Relaxed structures from a DFT study of Se on Si's site at the stacking fault (4,1) on (0001) in SiC (P63mc); 4H polytype

They can include metastable forms, forms that only their symmetry keeps from distorting, and reference structures, such as a clean host or a free molecule. Many lattices were held, and may come from another functional. Learned potentials proposed many of the starting structures, and made any amorphous part.

A periodic cell with the fault and a point defect at one site (108 C, 1 Se and 107 Si atoms), relaxed in r2SCAN:
216
Lattice="9.2277 -5.3276 0 0 10.6552 0 0 0 22.6585" pbc="T T T"
Si 7.689 -2.663 0.007
Si 0 0 0.006
Si 3.075 0.001 0.004
Si 6.15 0 0.006
Si 9.226 0 0.007
Si 1.538 2.663 0.004
Si 4.612 2.663 0.004
Si 7.689 2.664 0.007
Si 3.075 5.327 0.006
Si 6.151 5.328 0.007
Si 1.537 7.991 0.007
Si 4.613 7.991 0.007
C 9.227 -5.328 1.898
C 7.688 -2.663 1.899
C 3.075 0 1.897
C 6.151 0 1.898
C 9.226 0 1.899
C 1.537 2.664 1.897
C 4.613 2.664 1.897
C 7.689 2.664 1.899
C 3.075 5.328 1.898
C 6.151 5.328 1.899
C 1.537 7.991 1.899
C 4.613 7.991 1.899
Si 6.151 -3.552 2.521
Si 1.537 -0.888 2.52
Si 4.613 -0.888 2.52
Si 7.688 -0.888 2.521
Si -0.001 1.776 2.52
Si 3.075 1.776 2.519
Si 6.151 1.776 2.52
Si 9.227 1.776 2.521
Si 1.537 4.44 2.52
Si 4.613 4.439 2.52
Si 7.689 4.44 2.521
Si 3.075 7.103 2.521
C 6.151 -3.552 4.406
C 1.537 -0.888 4.406
C 4.614 -0.888 4.406
C 7.689 -0.888 4.406
C -0.001 1.776 4.406
C 3.075 1.776 4.406
C 6.151 1.776 4.406
C 1.537 4.44 4.406
C 4.613 4.44 4.406
C 7.689 4.439 4.406
C -0.001 7.103 4.406
C 3.075 7.104 4.406
Si 7.689 -4.44 5.035
Si 3.075 -1.775 5.034
Si 6.151 -1.776 5.035
Si 1.537 0.888 5.035
Si 4.613 0.888 5.035
Si 7.689 0.888 5.035
Si 0 3.551 5.034
Si 3.075 3.551 5.035
Si 6.151 3.551 5.034
Si 1.537 6.216 5.035
Si 4.613 6.216 5.035
Si -0.001 8.879 5.035
C 3.076 -1.775 6.926
C 6.152 -1.776 6.928
C 1.538 0.888 6.928
C 4.613 0.888 6.927
C 7.69 0.887 6.928
C 0.001 3.551 6.926
C 3.076 3.551 6.928
C 6.15 3.551 6.926
C 9.226 3.551 6.928
C 1.538 6.216 6.928
C 4.614 6.216 6.928
C 7.689 6.215 6.927
Si 9.227 -3.552 7.548
Si 4.614 -0.888 7.548
Si 7.692 -0.889 7.548
Si 6.152 1.775 7.548
Si 1.538 4.44 7.548
Si 4.613 4.44 7.549
Si 7.687 4.438 7.548
Si 3.076 7.106 7.548
Si 1.537 9.767 7.548
Si 6.151 -3.552 7.552
Si 3.076 1.776 7.551
Si 0 7.103 7.552
C 6.151 -3.551 9.441
C 9.225 -3.554 9.435
C 4.616 -0.888 9.435
C 7.694 -0.891 9.434
C 3.075 1.776 9.441
C 6.153 1.774 9.435
C 1.538 4.442 9.435
C 4.613 4.442 9.435
C 7.684 4.437 9.434
C -0.001 7.104 9.441
C 3.075 7.11 9.434
C 1.535 9.767 9.435
Si 4.613 -2.662 10.064
Si 7.691 -2.664 10.064
Si 3.075 -0.006 10.057
Si 6.158 -0.004 10.054
Si 1.532 2.667 10.057
Si 4.619 2.667 10.057
Si 7.688 2.663 10.064
Si 0.001 5.327 10.064
Si 3.075 5.336 10.054
Si 6.15 5.327 10.064
Si 9.22 5.324 10.054
Si 1.537 7.993 10.064
C 3.075 -0.015 11.945
C 6.163 -0.007 11.935
C 1.524 2.672 11.944
C 4.627 2.672 11.945
C 3.075 5.341 11.935
C 9.216 5.321 11.935
C 4.615 -2.663 11.956
C 7.689 -2.665 11.956
C 7.689 2.663 11.956
C 0.001 5.329 11.956
C 6.15 5.329 11.956
C 1.536 7.992 11.956
Si 1.532 0.885 12.537
Si 4.619 0.885 12.537
Si 3.075 3.558 12.537
Si 6.153 -1.777 12.576
Si 9.223 -1.773 12.577
Si 7.691 0.888 12.576
Si 6.156 3.555 12.577
Si 9.225 3.551 12.576
Si 1.537 6.217 12.576
Si 4.613 6.218 12.576
Si 7.688 6.215 12.576
Si 3.075 8.874 12.577
C 1.391 0.804 14.437
C 4.759 0.804 14.438
C 3.075 3.721 14.437
C 3.075 -1.772 14.474
C 6.16 -1.782 14.468
C 7.699 0.884 14.468
C 9.218 3.545 14.468
C 0.002 3.55 14.475
C 6.148 3.55 14.474
C 1.535 6.227 14.468
C 4.614 6.227 14.468
C 7.678 6.212 14.468
Se 3.075 1.776 14.566
Si 6.151 -3.551 15.104
Si 9.184 -3.541 15.132
Si 4.626 -0.929 15.132
Si 7.687 -0.887 15.11
Si 6.194 1.786 15.132
Si 7.69 4.441 15.109
Si 1.507 4.472 15.132
Si 4.643 4.472 15.132
Si -0.001 7.104 15.104
Si 3.075 7.102 15.11
Si 1.524 9.726 15.131
C 6.151 -3.551 16.997
C 9.224 -3.548 17.008
C 4.611 -0.892 17.008
C 7.687 -0.887 17.001
C 6.154 1.78 17.008
C 1.532 4.441 17.008
C 4.618 4.441 17.008
C 7.691 4.441 17
C -0.001 7.104 16.997
C 3.075 7.102 17.001
C 1.539 9.763 17.008
C 3.075 1.776 17.081
Si 7.689 -4.439 17.636
Si 6.151 -1.776 17.636
Si 9.225 -1.775 17.64
Si 1.555 0.899 17.629
Si 4.595 0.899 17.629
Si 7.689 0.888 17.636
Si 3.075 3.531 17.63
Si 6.153 3.553 17.64
Si 9.226 3.552 17.636
Si 1.537 6.216 17.636
Si 4.613 6.216 17.636
Si 3.075 8.878 17.64
C 3.075 -1.775 19.528
C 6.153 -1.777 19.525
C 1.527 0.882 19.532
C 4.623 0.882 19.531
C 7.691 0.887 19.525
C 0 3.552 19.528
C 3.075 3.564 19.532
C 6.15 3.552 19.528
C 9.225 3.55 19.525
C 1.537 6.218 19.525
C 4.613 6.218 19.525
C 7.686 6.215 19.525
Si 3.075 1.776 20.135
Si 6.151 -3.551 20.15
Si 9.226 -3.555 20.151
Si 1.534 -0.886 20.151
Si 4.616 -0.886 20.151
Si 7.69 -0.888 20.151
Si 6.151 1.773 20.151
Si 1.54 4.442 20.151
Si 4.61 4.442 20.151
Si 7.688 4.439 20.151
Si -0.001 7.104 20.15
Si 3.075 7.105 20.15
C 6.151 -3.552 22.035
C 9.225 -3.551 22.037
C 4.613 -0.89 22.036
C 7.688 -0.887 22.035
C 3.075 1.776 22.03
C 6.152 1.777 22.036
C 9.227 1.776 22.035
C 1.535 4.441 22.037
C 4.614 4.441 22.037
C 7.689 4.44 22.035
C 3.075 7.103 22.035
C 1.537 9.765 22.037

A periodic cell with the fault and a point defect at one site (108 C, 1 Se and 107 Si atoms), relaxed in r2SCAN:
216
Lattice="9.2277 -5.3276 0 0 10.6552 0 0 0 22.6585" pbc="T T T"
Si 4.612 2.664 -0.002
C 7.688 -2.663 1.887
C 0 0.001 1.888
C 3.075 0 1.89
C 6.151 0 1.887
C 9.223 0.002 1.885
C 1.537 2.664 1.89
C 4.612 2.663 1.892
C 7.69 2.665 1.888
C 3.075 5.328 1.887
C 6.153 5.328 1.888
C 1.538 7.99 1.887
C 4.613 7.987 1.885
Si 6.152 -3.552 2.512
Si 9.225 -3.551 2.514
Si 4.613 -0.894 2.502
Si 7.688 -0.888 2.512
Si 3.072 1.774 2.517
Si 6.154 1.777 2.508
Si 1.532 4.443 2.502
Si 4.615 4.442 2.508
Si 7.692 4.441 2.513
Si -0.001 7.105 2.512
Si 3.075 7.103 2.512
Si 1.537 9.765 2.514
C 6.152 -3.552 4.398
C 9.225 -3.549 4.393
C 4.613 -0.898 4.385
C 7.688 -0.887 4.4
C 3.071 1.773 4.416
C 6.155 1.776 4.395
C 1.529 4.445 4.385
C 4.615 4.443 4.395
C 7.692 4.441 4.398
C 0 7.104 4.398
C 3.076 7.102 4.4
C 1.539 9.763 4.393
Si 7.692 -4.438 5.035
Si 6.152 -1.778 5.027
Si 9.225 -1.78 5.028
Si 4.617 0.875 4.985
Si 7.695 0.887 5.034
Si 3.066 3.561 4.985
Si 6.156 3.554 5.027
Si 1.536 6.217 5.027
Si 4.615 6.22 5.034
Si 0.002 8.881 5.036
Si 3.071 8.879 5.028
Si 1.521 0.878 5.061
C 6.155 -1.777 6.925
C 9.22 -1.782 6.924
C 1.453 0.839 6.896
C 4.727 0.803 6.869
C 7.709 0.883 6.928
C 9.224 3.536 6.93
C 6.16 3.556 6.916
C 3.059 3.692 6.869
C 1.539 6.218 6.925
C 4.62 6.234 6.928
C 7.675 6.219 6.929
C 3.067 8.875 6.924
Si 1.53 -0.871 7.542
Si 0.011 1.76 7.543
Si 7.697 4.444 7.547
Si 6.154 -3.549 7.553
Si 4.607 -0.936 7.556
Si 7.688 -0.889 7.552
Si 6.191 1.791 7.568
Si 1.493 4.457 7.556
Si 4.647 4.466 7.567
Si 0.004 7.104 7.553
Si 3.074 7.102 7.552
Se 3.503 2.022 7.75
C 9.215 -3.555 9.44
C 6.148 -3.549 9.443
C 4.606 -0.888 9.442
C 7.686 -0.892 9.441
C 1.535 4.433 9.442
C 7.686 4.437 9.441
C 0.001 7.098 9.443
C 3.071 7.102 9.441
C 1.529 9.757 9.44
C 6.164 1.766 9.455
C 4.612 4.455 9.454
C 3.046 1.758 9.621
Si 7.683 -2.666 10.067
Si 3.054 -0.05 10.098
Si 6.154 -0.004 10.074
Si 9.219 0 10.072
Si 1.484 2.669 10.099
Si 4.644 2.681 10.084
Si 7.697 2.661 10.076
Si 3.074 5.331 10.074
Si 6.154 5.334 10.076
Si 9.225 5.326 10.068
Si 1.534 7.986 10.067
Si 4.61 7.984 10.072
C 7.688 -2.664 11.959
C 0 -0.001 11.959
C 3.077 -0.008 11.975
C 6.149 -0.003 11.96
C 9.225 -0.001 11.959
C 1.532 2.668 11.975
C 4.626 2.67 11.976
C 7.692 2.665 11.963
C 3.073 5.326 11.96
C 6.154 5.328 11.963
C 1.538 7.989 11.959
C 4.612 7.988 11.959
Si 7.691 -4.44 12.586
Si 6.149 -1.778 12.586
Si 9.221 -1.773 12.594
Si 1.535 0.886 12.589
Si 4.617 0.889 12.589
Si 7.688 0.888 12.585
Si 3.079 3.553 12.589
Si 6.158 3.555 12.595
Si 1.536 6.214 12.586
Si 4.614 6.213 12.585
Si 0.001 8.879 12.586
Si 3.076 8.871 12.594
C 7.69 -4.44 14.473
C 6.15 -1.777 14.473
C 9.224 -1.776 14.477
C 1.537 0.887 14.475
C 4.613 0.887 14.475
C 7.688 0.887 14.472
C 3.075 3.551 14.475
C 6.155 3.553 14.479
C 1.536 6.214 14.473
C 4.613 6.214 14.472
C 0.001 8.879 14.474
C 3.075 8.875 14.477
Si 9.227 -3.552 15.105
Si 4.613 -0.889 15.104
Si 7.687 -0.888 15.105
Si 3.076 1.775 15.104
Si 6.151 1.776 15.105
Si 9.226 1.775 15.103
Si 1.536 4.439 15.104
Si 4.614 4.438 15.104
Si 7.691 4.44 15.106
Si 3.075 7.1 15.105
Si 6.151 7.102 15.103
Si 1.537 9.766 15.105
C 1.537 -0.889 16.995
C 4.613 -0.889 16.995
C 7.688 -0.888 16.995
C -0.001 1.776 16.996
C 3.075 1.775 16.995
C 6.151 1.775 16.995
C 9.227 1.775 16.995
C 1.536 4.439 16.995
C 4.613 4.439 16.995
C 7.69 4.44 16.996
C 3.075 7.102 16.995
C 6.151 7.102 16.995
Si 7.689 -4.44 17.624
Si 6.15 -1.777 17.624
Si 9.226 -1.776 17.624
Si 1.537 0.887 17.624
Si 4.613 0.887 17.624
Si 7.688 0.888 17.624
Si 3.075 3.551 17.624
Si 6.151 3.551 17.624
Si 1.536 6.215 17.624
Si 4.613 6.214 17.624
Si 0 8.879 17.624
Si 3.075 8.878 17.624
C 7.689 -4.44 19.515
C 6.15 -1.776 19.515
C 9.226 -1.776 19.515
C 1.537 0.888 19.516
C 4.613 0.888 19.516
C 7.689 0.888 19.515
C 3.075 3.551 19.515
C 6.151 3.552 19.515
C 1.537 6.215 19.515
C 4.613 6.215 19.515
C 0 8.879 19.515
C 3.075 8.879 19.515
Si 6.151 -3.552 20.138
Si 1.537 -0.888 20.139
Si 4.613 -0.888 20.139
Si 7.688 -0.888 20.138
Si -0.001 1.776 20.139
Si 3.075 1.776 20.139
Si 6.151 1.776 20.139
Si 9.227 1.776 20.138
Si 1.537 4.439 20.139
Si 4.613 4.439 20.139
Si 7.689 4.44 20.139
Si 3.075 7.103 20.138
C 6.151 -3.552 22.023
C 1.537 -0.888 22.025
C 4.613 -0.888 22.025
C 7.688 -0.888 22.023
C -0.001 1.776 22.025
C 3.075 1.776 22.025
C 6.151 1.776 22.025
C 9.227 1.776 22.023
C 1.536 4.439 22.025
C 4.613 4.439 22.025
C 7.689 4.44 22.024
C 3.075 7.103 22.023
Si 7.688 -2.663 22.654
Si -0.001 0 22.656
Si 3.074 0 22.656
Si 6.151 0 22.654
Si 9.225 0.001 22.653
Si 1.537 2.663 22.656
Si 7.689 2.665 22.654
Si 3.075 5.328 22.654
Si 6.152 5.328 22.654
Si 1.537 7.991 22.654
Si 4.613 7.989 22.653

A periodic cell with the fault and a point defect at one site (108 C, 1 Se and 107 Si atoms), relaxed in r2SCAN:
216
Lattice="9.2277 -5.3276 0 0 10.6552 0 0 0 22.6585" pbc="T T T"
Si 3.072 -0.001 -0.001
Si 6.148 -0.001 -0.001
Si 1.536 2.661 -0.001
Si 4.608 2.661 0.002
Si 7.686 2.662 -0.002
Si 3.072 5.325 -0.001
Si 6.149 5.326 -0.002
C 7.674 -2.663 1.877
C 3.07 -0.003 1.891
C 6.146 -0.001 1.891
C 9.221 -0.006 1.89
C 1.533 2.66 1.891
C 4.604 2.659 1.898
C 7.685 2.662 1.89
C 3.072 5.323 1.891
C 6.148 5.325 1.89
C 9.222 5.325 1.883
C 1.53 7.977 1.877
C 4.605 7.989 1.89
Si 9.209 -3.548 2.498
Si 4.607 -0.891 2.513
Si 7.682 -0.893 2.513
Si 3.064 1.769 2.528
Si 6.148 1.775 2.514
Si 9.221 1.77 2.514
Si 1.532 4.435 2.513
Si 4.612 4.437 2.514
Si 7.688 4.439 2.516
Si 3.067 7.099 2.513
Si 6.143 7.102 2.514
Si 1.531 9.75 2.498
C 9.193 -3.54 4.362
C 4.608 -0.891 4.403
C 7.68 -0.893 4.401
C 3.049 1.761 4.439
C 6.149 1.776 4.402
C 9.218 1.766 4.399
C 1.532 4.436 4.403
C 4.612 4.437 4.402
C 7.686 4.438 4.404
C 3.067 7.097 4.401
C 6.138 7.1 4.399
C 1.531 9.732 4.361
Si 6.144 -1.782 5.03
Si 9.22 -1.787 5.022
Si 1.448 0.836 5.009
Si 4.613 0.884 5.011
Si 7.685 0.879 5.032
Si 9.222 3.545 5.037
Si 3.072 3.553 5.011
Si 6.151 3.551 5.031
Si 1.528 6.212 5.029
Si 4.604 6.217 5.032
Si 7.681 6.215 5.037
Si 3.062 8.878 5.022
C 1.152 0.665 6.758
C 6.141 -1.777 6.926
C 9.222 -1.793 6.92
C 4.735 0.863 6.919
C 7.696 0.861 6.929
C 9.186 3.474 6.931
C 6.15 3.551 6.93
C 3.114 3.669 6.919
C 1.531 6.207 6.926
C 4.593 6.235 6.929
C 7.602 6.218 6.931
C 3.058 8.883 6.92
Si 9.158 -3.589 7.52
Si 7.684 -0.902 7.55
Si 7.689 4.439 7.544
Si 3.06 7.105 7.55
Si 1.471 9.725 7.52
Si 4.607 -0.917 7.558
Si 9.215 1.74 7.557
Se 3.119 1.801 7.588
Si 6.208 1.79 7.569
Si 1.509 4.448 7.558
Si 4.654 4.482 7.569
Si 6.114 7.111 7.557
C 6.151 -3.543 9.448
C 1.542 -0.882 9.428
C 4.616 -0.885 9.442
C 7.694 -0.889 9.441
C 0.007 1.776 9.428
C 1.542 4.44 9.442
C 7.697 4.444 9.441
C 0.008 7.098 9.448
C 3.077 7.107 9.441
C 6.174 1.783 9.453
C 4.631 4.455 9.453
C 3.135 1.81 9.575
Si 4.615 -2.664 10.074
Si 7.696 -2.663 10.066
Si 0.007 0.004 10.064
Si 3.081 -0.022 10.084
Si 6.162 0.003 10.071
Si 1.521 2.679 10.084
Si 4.672 2.697 10.112
Si 7.71 2.671 10.077
Si 0.001 5.329 10.074
Si 3.083 5.335 10.071
Si 6.168 5.341 10.077
Si 1.542 7.996 10.066
C 4.617 -2.66 11.96
C 7.696 -2.661 11.957
C 0.006 0.003 11.956
C 3.081 0.003 11.964
C 6.157 0.003 11.957
C 1.543 2.666 11.964
C 4.638 2.678 11.986
C 7.7 2.669 11.964
C 0.005 5.328 11.96
C 3.081 5.33 11.958
C 6.162 5.334 11.964
C 1.544 7.995 11.957
Si 7.698 -4.435 12.586
Si 3.08 -1.776 12.589
Si 6.157 -1.774 12.584
Si 1.54 0.889 12.587
Si 4.624 0.893 12.589
Si 7.695 0.892 12.586
Si 0.002 3.555 12.589
Si 3.086 3.557 12.589
Si 6.171 3.563 12.602
Si 1.543 6.219 12.584
Si 4.62 6.218 12.586
Si 0.009 8.884 12.586
C 7.695 -4.436 14.473
C 3.08 -1.774 14.473
C 6.156 -1.774 14.471
C 1.542 0.89 14.472
C 4.619 0.89 14.473
C 7.694 0.89 14.472
C 0.004 3.554 14.473
C 3.08 3.554 14.473
C 6.162 3.558 14.483
C 1.542 6.218 14.471
C 4.618 6.218 14.472
C 0.006 8.883 14.473
Si 6.156 -3.55 15.103
Si 1.542 -0.886 15.105
Si 4.618 -0.886 15.103
Si 7.693 -0.886 15.103
Si 0.004 1.778 15.105
Si 3.08 1.778 15.104
Si 6.157 1.779 15.105
Si 1.542 4.442 15.103
Si 4.619 4.442 15.105
Si 7.698 4.444 15.108
Si 0.004 7.106 15.103
Si 3.079 7.105 15.103
C 6.154 -3.551 16.994
C 1.54 -0.887 16.995
C 4.616 -0.887 16.994
C 7.691 -0.887 16.994
C 0.002 1.777 16.995
C 3.078 1.777 16.994
C 6.154 1.777 16.995
C 1.54 4.441 16.994
C 4.616 4.441 16.995
C 7.693 4.442 16.997
C 0.002 7.104 16.994
C 3.077 7.104 16.994
Si 7.692 -4.438 17.625
Si 3.078 -1.775 17.624
Si 6.153 -1.775 17.624
Si 1.54 0.889 17.625
Si 4.616 0.889 17.624
Si 7.691 0.889 17.624
Si 0.002 3.553 17.624
Si 3.078 3.553 17.625
Si 6.154 3.553 17.625
Si 1.539 6.216 17.624
Si 4.615 6.216 17.624
Si 0.002 8.88 17.625
C 7.689 -4.44 19.515
C 6.15 -1.776 19.515
C 9.227 -1.776 19.515
C 1.537 0.888 19.515
C 4.613 0.887 19.515
C 7.688 0.888 19.514
C 3.075 3.551 19.515
C 6.151 3.551 19.515
C 1.537 6.215 19.515
C 4.613 6.214 19.514
C -0.001 8.879 19.515
C 3.075 8.878 19.515
Si 9.227 -3.552 20.14
Si 4.612 -0.889 20.14
Si 7.688 -0.888 20.138
Si 3.075 1.775 20.14
Si 6.15 1.775 20.141
Si 9.225 1.774 20.139
Si 1.537 4.439 20.14
Si 4.613 4.438 20.141
Si 7.688 4.439 20.139
Si 3.075 7.102 20.139
Si 6.149 7.102 20.139
Si 1.537 9.766 20.14
C 9.224 -3.553 22.024
C 4.61 -0.889 22.026
C 7.685 -0.888 22.022
C 3.073 1.774 22.025
C 6.147 1.775 22.027
C 9.222 1.772 22.022
C 1.535 4.437 22.026
C 4.61 4.437 22.027
C 7.686 4.438 22.023
C 3.073 7.1 22.022
C 6.146 7.101 22.022
C 1.535 9.764 22.024
Si 7.682 -2.664 22.65
Si 9.223 -0.004 22.656
Si 9.223 5.325 22.654
Si 1.533 7.985 22.651
Si 4.608 7.989 22.656

A periodic cell with the fault and a point defect at one site (108 C, 1 Se and 107 Si atoms), relaxed in r2SCAN:
216
Lattice="9.2277 -5.3276 0 0 10.6552 0 0 0 22.6585" pbc="T T T"
Si 7.69 -2.663 -0.002
Si 0 0.001 -0.002
Si 3.076 0.002 -0.002
Si 1.54 2.663 0.002
Si 4.613 2.664 -0.001
Si 3.076 5.327 -0.002
C 7.69 -2.664 1.89
C 0.002 0.001 1.891
C 3.078 0 1.891
C 6.153 -0.001 1.883
C 1.543 2.661 1.897
C 4.615 2.662 1.891
C 7.702 2.667 1.877
C 0 5.327 1.89
C 3.076 5.325 1.891
C 6.154 5.324 1.89
C 1.543 7.991 1.889
C 4.617 7.98 1.877
Si 1.541 -0.888 2.513
Si 4.616 -0.903 2.498
Si 7.688 -0.887 2.516
Si -0.001 1.778 2.514
Si 3.084 1.772 2.528
Si 6.166 1.782 2.498
Si 1.536 4.439 2.514
Si 4.616 4.437 2.513
Si 7.694 4.437 2.513
Si 0.005 7.104 2.513
Si 3.08 7.101 2.513
Si 6.154 7.099 2.513
C 9.227 -3.55 4.402
C 1.54 -0.889 4.403
C 4.617 -0.922 4.361
C 7.689 -0.888 4.404
C 3.099 1.762 4.439
C 6.182 1.79 4.361
C 1.536 4.439 4.402
C 4.616 4.438 4.403
C 7.696 4.437 4.401
C 0.009 7.102 4.398
C 3.08 7.099 4.401
C 6.157 7.096 4.398
Si 3.085 -1.775 5.021
Si 6.153 -1.781 5.037
Si 9.225 -1.775 5.031
Si 4.7 0.838 5.008
Si 1.535 0.886 5.01
Si 7.694 0.889 5.037
Si 6.156 3.543 5.021
Si 3.076 3.555 5.011
Si 1.543 6.219 5.032
Si 4.619 6.214 5.03
Si 7.69 6.209 5.033
Si 0.003 8.875 5.03
C 4.996 0.667 6.757
C 6.189 -1.851 6.931
C 3.089 -1.77 6.92
C 9.225 -1.775 6.929
C 1.414 0.866 6.919
C 7.773 0.892 6.931
C 6.153 3.537 6.92
C 3.033 3.669 6.919
C 1.554 6.236 6.929
C 4.616 6.209 6.926
C 7.679 6.191 6.929
C 0.006 8.88 6.926
Si 4.676 -0.927 7.52
Si 7.686 -0.887 7.544
Si 6.217 1.741 7.52
Si 7.692 4.428 7.55
Si 3.086 7.107 7.55
Si 9.166 -3.535 7.569
Se 3.027 1.804 7.589
Si 1.493 4.484 7.568
Si 4.639 4.45 7.558
Si 0.033 7.113 7.557
Si 6.16 7.07 7.557
Si 1.541 9.74 7.558
C 1.532 -0.882 9.442
C 4.606 -0.879 9.428
C 7.678 -0.882 9.441
C 6.14 1.778 9.428
C 9.224 1.788 9.448
C 4.605 4.442 9.442
C 7.682 4.441 9.441
C 3.071 7.109 9.441
C 6.14 7.1 9.448
C 9.202 -3.543 9.453
C 1.517 4.458 9.453
C 3.012 1.813 9.575
Si 4.606 -2.657 10.066
Si 7.666 -2.654 10.076
Si 3.067 -0.02 10.084
Si 6.14 0.006 10.063
Si 9.207 0.016 10.076
Si 1.475 2.7 10.112
Si 4.627 2.681 10.084
Si 7.68 2.667 10.066
Si 3.064 5.337 10.071
Si 6.147 5.331 10.074
Si 9.214 5.333 10.071
Si 1.532 7.993 10.074
C 9.219 -5.323 11.957
C 4.604 -2.658 11.957
C 7.675 -2.656 11.964
C 3.067 0.006 11.964
C 6.141 0.006 11.956
C 9.213 0.009 11.964
C 1.509 2.68 11.985
C 4.604 2.668 11.964
C 7.679 2.669 11.957
C 3.067 5.333 11.957
C 6.143 5.33 11.96
C 1.531 7.997 11.96
Si 7.68 -4.434 12.585
Si 6.139 -1.769 12.586
Si 9.204 -1.762 12.602
Si 1.524 0.896 12.589
Si 4.608 0.891 12.587
Si 7.677 0.895 12.586
Si 3.062 3.56 12.589
Si 6.146 3.557 12.589
Si 9.218 3.556 12.584
Si 1.528 6.221 12.585
Si 4.605 6.221 12.584
Si 3.068 8.881 12.589
C 7.682 -4.435 14.472
C 3.069 -1.771 14.473
C 6.142 -1.77 14.473
C 9.214 -1.768 14.483
C 1.53 0.892 14.473
C 4.606 0.893 14.472
C 7.68 0.894 14.473
C 3.068 3.557 14.473
C 6.144 3.556 14.473
C 9.22 3.556 14.47
C 1.53 6.22 14.472
C 4.607 6.22 14.47
Si 6.144 -3.547 15.103
Si 9.219 -3.547 15.105
Si 1.53 -0.884 15.103
Si 4.606 -0.883 15.105
Si 7.678 -0.881 15.108
Si 3.068 1.78 15.104
Si 6.144 1.781 15.105
Si 9.22 1.78 15.103
Si 1.529 4.445 15.105
Si 4.607 4.445 15.103
Si 7.683 4.444 15.103
Si 3.069 7.107 15.103
C 6.147 -3.548 16.993
C 9.223 -3.548 16.995
C 1.533 -0.885 16.994
C 4.609 -0.884 16.995
C 7.683 -0.884 16.997
C 3.071 1.779 16.994
C 6.146 1.78 16.995
C 9.223 1.779 16.993
C 1.533 4.443 16.995
C 4.609 4.443 16.994
C 7.685 4.443 16.993
C 3.071 7.106 16.993
Si 7.686 -4.437 17.624
Si 3.071 -1.773 17.624
Si 6.146 -1.773 17.625
Si 9.223 -1.772 17.624
Si 1.533 0.891 17.624
Si 4.609 0.891 17.624
Si 7.685 0.892 17.625
Si 3.071 3.555 17.624
Si 6.147 3.555 17.624
Si 9.223 3.555 17.624
Si 1.534 6.218 17.624
Si 4.61 6.219 17.624
C 7.689 -4.438 19.514
C 3.073 -1.775 19.514
C 6.149 -1.774 19.515
C 9.226 -1.774 19.515
C 1.536 0.89 19.515
C 4.612 0.89 19.515
C 7.688 0.89 19.515
C 3.074 3.553 19.515
C 6.15 3.554 19.514
C 9.226 3.553 19.514
C 1.536 6.216 19.514
C 4.612 6.217 19.514
Si 6.151 -3.551 20.139
Si 9.226 -3.55 20.141
Si 1.536 -0.886 20.14
Si 4.611 -0.886 20.14
Si 7.688 -0.886 20.139
Si 3.074 1.778 20.14
Si 6.15 1.778 20.14
Si 1.536 4.441 20.141
Si 4.612 4.441 20.14
Si 7.688 4.442 20.138
Si -0.001 7.104 20.139
Si 3.073 7.104 20.138
C 6.154 -3.553 22.022
C 1.538 -0.887 22.025
C 4.613 -0.888 22.024
C 7.69 -0.888 22.023
C 0.001 1.777 22.027
C 3.076 1.776 22.024
C 6.152 1.777 22.024
C 1.538 4.439 22.027
C 4.614 4.44 22.025
C 7.691 4.442 22.022
C 0.002 7.103 22.022
C 3.075 7.102 22.022
Si 6.153 0 22.654
Si 7.694 2.666 22.65
Si 0 5.328 22.656
Si 6.153 5.327 22.656
Si 1.539 7.992 22.656
Si 4.615 7.987 22.65
